Relaxed surfaces of Ta5Ge3 (I4/mcm)

Miller indices refer to the conventional cell with roughly a = 10.1 Å, c = 5.2 Å. A slab's termination, or an adsorbate's site, needn't be the most stable one. Unless it was free, the lattice is the bulk crystal's, which may come from another functional.

A (101) slab (18 Ge and 30 Ta atoms), relaxed in r2SCAN:
48
Lattice="7.5976 0 0 0.876 7.547 0 0 0 28.0012" pbc="T T F"
Ta 3.74 0.321 7.944
Ge 1.256 1.136 7.936
Ge 0.584 4.96 8.017
Ta 5.552 5.196 8.208
Ge 5.258 2.371 8.449
Ta 2.768 3.332 8.364
Ta 7.346 7.434 8.597
Ta 2.728 6.163 9.121
Ta 7.538 2.857 9.662
Ge 5.065 6.732 10.34
Ta 2.859 1.518 10.391
Ta 4.678 4.123 10.457
Ge 0.51 0.396 10.556
Ta 7.485 5.628 10.711
Ge 2.004 4 10.999
Ta 5.644 1.224 11.262
Ta 2.863 6.284 12.115
Ge 6.488 3.511 12.404
Ta 0.976 1.901 12.772
Ge 8.019 7.17 12.838
Ta 3.843 3.401 12.862
Ta 5.588 5.988 12.994
Ge 3.366 0.757 13.22
Ta 0.992 4.63 13.67
Ta 5.73 1.357 14.331
Ge 3.356 5.23 14.781
Ta 2.01 7.545 15.007
Ta 2.879 2.586 15.139
Ta 5.745 4.086 15.229
Ge 7.176 6.363 15.163
Ge 7.831 2.475 15.597
Ta 4.735 7.249 15.886
Ta 1.078 4.762 16.739
Ge 4.717 1.987 17.003
Ta 6.834 0.358 17.29
Ge 6.211 5.59 17.445
Ta 2.043 1.864 17.544
Ta 3.862 4.469 17.61
Ge 2.533 6.802 17.661
Ta 6.781 3.13 18.34
Ta 4.87 7.371 18.881
Ta 7.849 6.1 19.405
Ta 3.953 2.655 19.637
Ge 1.464 3.616 19.552
Ta 1.17 0.79 19.793
Ge 6.138 1.027 19.984
Ge 5.466 4.851 20.065
Ta 2.982 5.666 20.057

A (001) slab (24 Ge and 40 Ta atoms), relaxed in r2SCAN:
64
Lattice="10.1063 0 0 0 10.1063 0 0 0 25.2193" pbc="T T F"
Ge 0 0 7.505
Ta 0 5.053 7.542
Ge 3.353 1.739 8.676
Ge 8.4 3.312 8.698
Ge 1.706 6.794 8.698
Ge 6.753 8.367 8.676
Ta 7.859 0.67 8.937
Ta 0.725 2.258 8.86
Ta 2.626 4.326 8.894
Ta 7.48 5.78 8.894
Ta 9.381 7.848 8.86
Ta 2.248 9.436 8.937
Ta 5.783 2.724 8.961
Ta 4.323 7.383 8.961
Ge 5.053 5.053 9.724
Ta 5.053 0 9.752
Ge 0 0 10.09
Ta 0 5.053 10.067
Ta 2.24 0.763 11.344
Ge 6.714 1.661 11.33
Ta 4.302 2.856 11.284
Ta 7.283 4.303 11.302
Ta 2.824 5.804 11.302
Ta 5.804 7.251 11.284
Ge 3.392 8.446 11.33
Ta 7.866 9.343 11.344
Ta 9.327 2.252 11.353
Ge 1.649 3.379 11.377
Ge 8.457 6.727 11.377
Ta 0.779 7.854 11.353
Ta 5.053 0 12.513
Ge 5.053 5.053 12.545
Ge 0 0 12.675
Ta 0 5.053 12.706
Ge 3.404 1.674 13.842
Ge 6.702 8.432 13.842
Ta 7.877 0.75 13.917
Ta 0.751 2.198 13.935
Ta 5.832 2.801 13.866
Ge 8.445 3.393 13.889
Ta 2.813 4.29 13.875
Ta 7.293 5.816 13.875
Ge 1.661 6.714 13.889
Ta 4.274 7.306 13.866
Ta 9.355 7.909 13.935
Ta 2.229 9.356 13.917
Ge 5.053 5.053 15.129
Ta 5.053 0 15.153
Ge 0 0 15.495
Ta 0 5.053 15.467
Ta 2.427 0.727 16.325
Ta 9.377 2.33 16.258
Ta 7.301 4.383 16.283
Ta 2.806 5.723 16.283
Ta 0.73 7.777 16.258
Ta 7.679 9.379 16.325
Ta 4.328 2.795 16.359
Ta 5.778 7.312 16.359
Ge 6.759 1.741 16.522
Ge 1.7 3.314 16.543
Ge 8.407 6.792 16.543
Ge 3.347 8.365 16.522
Ta 5.053 0 17.677
Ge 5.053 5.053 17.714

A (211) slab (24 Ge and 40 Ta atoms), relaxed in r2SCAN:
64
Lattice="7.5976 0 0 -2.628 10.201 0 0 0 28.4989" pbc="T T F"
Ge 3.27 5.244 7.555
Ta 1.054 3.851 7.827
Ge 6.388 2.46 8.08
Ge -1.184 7.554 8.111
Ta 3.756 2.277 8.343
Ta 5.678 5.057 8.746
Ta 1.116 6.461 8.807
Ta 0.19 9.791 9.08
Ta 3.846 7.155 9.437
Ta 5.523 0.43 9.648
Ta 0.974 1.781 9.605
Ge -2.325 9.351 9.602
Ta 2.914 4.14 10.005
Ge 0.214 4.58 10.37
Ta 5.686 2.999 10.81
Ge 1.674 8.447 10.772
Ge 3.315 1.709 10.927
Ta -0.821 7.313 10.923
Ge 4.732 5.642 11.399
Ge 7.19 0.852 11.699
Ta 2.087 5.953 11.706
Ta -0.656 9.912 12.008
Ta 4.03 8.461 12.079
Ta 1.128 3.011 12.335
Ta 4.754 0.459 12.766
Ta 3.831 3.684 13.017
Ta -0.766 5.242 13.017
Ge 6.285 2.595 13.395
Ta 1.151 7.717 13.357
Ge -1.509 8.027 13.717
Ta 3.99 6.424 14.145
Ge 2.484 1.725 14.235
Ge 1.609 5.202 14.264
Ta 0.104 0.502 14.354
Ge 2.975 9.101 14.782
Ge 5.407 4.331 15.104
Ta 0.315 9.411 15.142
Ta 4.86 1.685 15.482
Ta 0.263 3.242 15.482
Ta -0.66 6.468 15.733
Ta 2.965 3.916 16.164
Ta 5.033 8.666 16.42
Ta 2.122 7.216 16.491
Ta 2.007 0.974 16.793
Ge 4.501 6.074 16.8
Ge 6.959 1.285 17.099
Ge 0.779 5.218 17.572
Ta 2.287 9.815 17.575
Ta 6.005 3.928 17.689
Ge -0.208 8.681 17.727
Ge 3.88 2.346 18.129
Ta 1.18 2.787 18.494
Ta 3.12 5.145 18.894
Ta -1.43 6.496 18.851
Ge 3.79 7.776 18.897
Ta -2.381 9.973 19.062
Ta 1.275 7.337 19.419
Ta 2.977 0.465 19.692
Ta 6.014 1.869 19.753
Ta 0.338 4.65 20.156
Ge 5.303 4.466 20.419
Ge 2.65 9.573 20.388
Ta 3.04 3.076 20.671
Ge 0.824 1.683 20.944

A (112) slab (30 Ge and 50 Ta atoms), relaxed in r2SCAN:
80
Lattice="7.5976 0 0 0 14.2924 0 0 0 27.0327" pbc="T T F"
Ta 4.591 3.573 7.534
Ge 1.98 3.573 7.98
Ta 1.808 9.248 8.213
Ta 1.808 12.19 8.213
Ge 0.338 0.07 8.32
Ge 0.338 7.076 8.32
Ta 2.849 1.087 8.426
Ta 2.849 6.059 8.426
Ge 4.251 8.32 8.61
Ge 4.251 13.119 8.61
Ta 5.544 1.141 9.269
Ta 5.544 6.006 9.269
Ge 6.508 3.573 9.435
Ta 6.626 9.212 9.572
Ta 3.844 10.719 9.644
Ta 6.626 12.226 9.572
Ta 3.84 3.573 9.907
Ta 0.981 2.108 10.225
Ta 0.981 5.038 10.225
Ge 1.103 10.719 10.407
Ta 1.961 8.174 10.62
Ta 1.961 13.265 10.62
Ge 7.178 0.014 11.056
Ge 3.344 1.206 11.149
Ge 3.344 5.94 11.149
Ge 7.178 7.133 11.056
Ta 4.74 8.192 11.582
Ta 4.74 13.247 11.582
Ge 5.594 10.719 11.817
Ta 5.725 2.125 11.969
Ta 5.725 5.021 11.969
Ta 2.92 3.573 12.327
Ta 2.98 10.719 12.284
Ge 0.25 3.573 12.678
Ta 0.088 9.28 12.702
Ta 0.088 12.158 12.702
Ta 1.122 1.041 13.049
Ta 1.122 6.105 13.049
Ge 6.284 0.002 13.516
Ge 6.284 7.145 13.516
Ge 2.485 8.381 13.516
Ge 2.485 13.058 13.516
Ta 3.848 1.041 13.984
Ta 3.848 6.105 13.984
Ta 4.882 9.28 14.331
Ta 4.882 12.158 14.331
Ge 4.72 3.573 14.355
Ta 2.049 3.573 14.706
Ta 1.99 10.719 14.749
Ta 6.842 2.125 15.064
Ta 6.842 5.021 15.064
Ge 6.973 10.719 15.216
Ta 0.229 8.192 15.451
Ta 0.229 13.247 15.451
Ge 1.626 1.206 15.884
Ge 1.626 5.94 15.884
Ge 5.389 0.014 15.977
Ge 5.389 7.133 15.977
Ta 3.009 8.174 16.413
Ta 3.009 13.265 16.413
Ge 3.867 10.719 16.625
Ta 3.989 2.108 16.808
Ta 3.989 5.038 16.808
Ta 1.13 3.573 17.126
Ta 1.126 10.719 17.388
Ta 5.941 9.212 17.461
Ta 5.941 12.226 17.461
Ge 6.06 3.573 17.598
Ta 7.023 1.141 17.764
Ta 7.023 6.006 17.764
Ge 0.719 8.32 18.422
Ge 0.719 13.119 18.422
Ta 2.12 1.087 18.607
Ta 2.12 6.059 18.607
Ge 4.632 0.07 18.712
Ge 4.632 7.076 18.712
Ta 3.162 9.248 18.819
Ta 3.162 12.19 18.819
Ge 2.99 3.573 19.053
Ta 0.379 3.573 19.499

A (111) slab (30 Ge and 50 Ta atoms), relaxed in r2SCAN:
80
Lattice="11.3472 0 0 -2.3461 11.102 0 0 0 25.3581" pbc="T T F"
Ge 5.269 6.55 7.646
Ge 7.355 3.172 8.194
Ge 0.626 8.729 8.165
Ge 4.256 10.438 8.151
Ta 0.364 6.059 8.335
Ta 1.704 3.267 8.412
Ta 9.925 3.927 8.352
Ta 4.717 4.111 8.533
Ta 6.576 8.655 8.462
Ta 1.571 0.048 8.585
Ta 3.251 8.066 8.723
Ge 3.736 1.592 8.765
Ta 8.589 0.898 8.875
Ta 7.478 5.817 8.987
Ta 9.436 8.088 9.035
Ge -0.339 1.801 9.456
Ge 2.604 5.554 9.616
Ta 1.998 10.321 10.021
Ta 6.152 1.468 10.072
Ta 8.234 10.398 10.295
Ge 9.79 5.823 10.377
Ta 5.002 6.518 10.424
Ta 5.179 9.604 10.514
Ta 0.562 4.097 10.6
Ge 6.288 4.081 10.595
Ge -0.496 9.627 10.614
Ta 8.823 3.365 10.801
Ta 0.679 7.263 10.797
Ta 1.827 1.245 10.997
Ta 3.668 3.52 11.035
Ge 7.208 7.981 10.977
Ge 8.327 0.876 11.631
Ge 3.005 8.326 11.586
Ge 4.179 1.207 12.263
Ta 7.663 5.715 12.266
Ta 9.516 7.944 12.275
Ta 10.694 1.907 12.471
Ta 2.495 5.813 12.472
Ge -1.771 10.618 12.644
Ta 3.891 10.63 12.595
Ge 5.099 5.084 12.714
Ta -0.563 5.072 12.763
Ta 6.327 2.692 12.887
Ta 0.832 9.888 12.886
Ge 1.494 3.393 13.095
Ta 5.159 7.758 13.083
Ta 7.011 9.986 13.092
Ge 8.693 3.723 13.728
Ge 0.323 7.376 13.772
Ta 2.006 1.08 14.323
Ta 3.846 3.355 14.361
Ge 7.467 7.721 14.381
Ta 8.198 1.235 14.557
Ta 2.648 8.439 14.561
Ge 3.823 6.075 14.744
Ta 5.112 0.503 14.758
Ge 10.733 0.519 14.763
Ta 9.496 6.098 14.844
Ta -1.675 9.184 14.934
Ge 4.884 9.879 14.981
Ta 6.441 5.304 15.063
Ta -0.479 3.132 15.286
Ta 1.329 5.381 15.338
Ge 0.723 10.148 15.742
Ge 6.013 2.799 15.902
Ta 5.239 7.614 16.323
Ta 7.197 9.885 16.371
Ta 8.431 3.702 16.483
Ge 1.937 3.008 16.593
Ta 0.077 7.636 16.635
Ta 0.957 0.489 16.825
Ta 4.102 4.552 16.773
Ta 3.97 1.333 16.946
Ta 8.099 7.047 16.897
Ta 7.096 0.673 17.007
Ta 2.963 9.643 17.023
Ge 9.666 1.428 17.164
Ge -0.928 5.264 17.207
Ge 2.701 6.973 17.193
Ge 9.406 9.152 17.712
